Relaxed structures from a DFT study of gaseous GaMe2(NEtMe); name: (ethylmethylamido)dimethylgallium

They can include metastable forms and fragments. An ion may have rearranged or come apart. Learned potentials proposed many of the starting structures.

The neutral form of GaMe2(NEtMe) (5 C, 1 Ga, 14 H and 1 N atoms, singlet), relaxed in ωB97X-D3(BJ):
21
pbc="F F F"
Ga -1.075 0.02 0.748
C -2.727 1.018 0.375
H -3.567 0.667 0.994
H -2.587 2.094 0.57
H -3.016 0.915 -0.684
C -0.823 -1.416 2.068
H -0.116 -1.099 2.852
H -0.402 -2.318 1.596
H -1.769 -1.693 2.557
C 2.022 -1.136 -1.239
C 1.678 -0.189 -0.086
N 0.4 0.487 -0.23
C 0.382 1.526 -1.239
H 2.996 -1.624 -1.07
H 1.254 -1.921 -1.334
H 2.079 -0.603 -2.201
H 2.487 0.563 0.021
H 1.667 -0.763 0.855
H 1.158 2.293 -1.045
H 0.553 1.14 -2.262
H -0.594 2.036 -1.244

The cation of GaMe2(NEtMe) (5 C, 1 Ga, 14 H and 1 N atoms, charge +1, doublet), relaxed in ωB97X-D3(BJ):
21
pbc="F F F"
Ga -1.006 0.701 0.137
C -1.323 0.879 2.035
H -1.107 -0.066 2.557
H -0.657 1.651 2.453
H -2.363 1.168 2.241
C -1.784 0.971 -1.613
H -1.474 0.188 -2.32
H -2.882 0.993 -1.557
H -1.444 1.94 -2.014
C 0.027 -2.148 -0.054
C 1.226 -1.258 -0.341
N 0.923 0.137 -0.118
C 2.032 1.054 -0.093
H -0.268 -2.096 1.005
H -0.835 -1.883 -0.692
H 0.263 -3.199 -0.276
H 1.554 -1.35 -1.397
H 2.106 -1.535 0.268
H 2.72 0.857 -0.933
H 2.604 0.899 0.842
H 1.687 2.097 -0.127

The anion of GaMe2(NEtMe) (5 C, 1 Ga, 14 H and 1 N atoms, charge -1, doublet), relaxed in ωB97X-D3(BJ):
21
pbc="F F F"
Ga 0.598 -0.102 -1.412
C 1.369 1.697 -1.943
H 1.4 1.788 -3.043
H 0.728 2.51 -1.55
H 2.393 1.855 -1.567
C -1.175 -0.5 -2.314
H -1.082 -0.378 -3.408
H -1.946 0.209 -1.954
H -1.538 -1.524 -2.124
C -1.359 -0.77 2.247
C -0.434 -1.171 1.087
N 0.29 -0.071 0.499
C 1.353 0.409 1.345
H -2.089 -0.018 1.905
H -1.912 -1.645 2.636
H -0.794 -0.334 3.087
H -1.052 -1.644 0.304
H 0.257 -1.97 1.454
H 0.988 0.868 2.289
H 1.933 1.185 0.819
H 2.073 -0.393 1.642
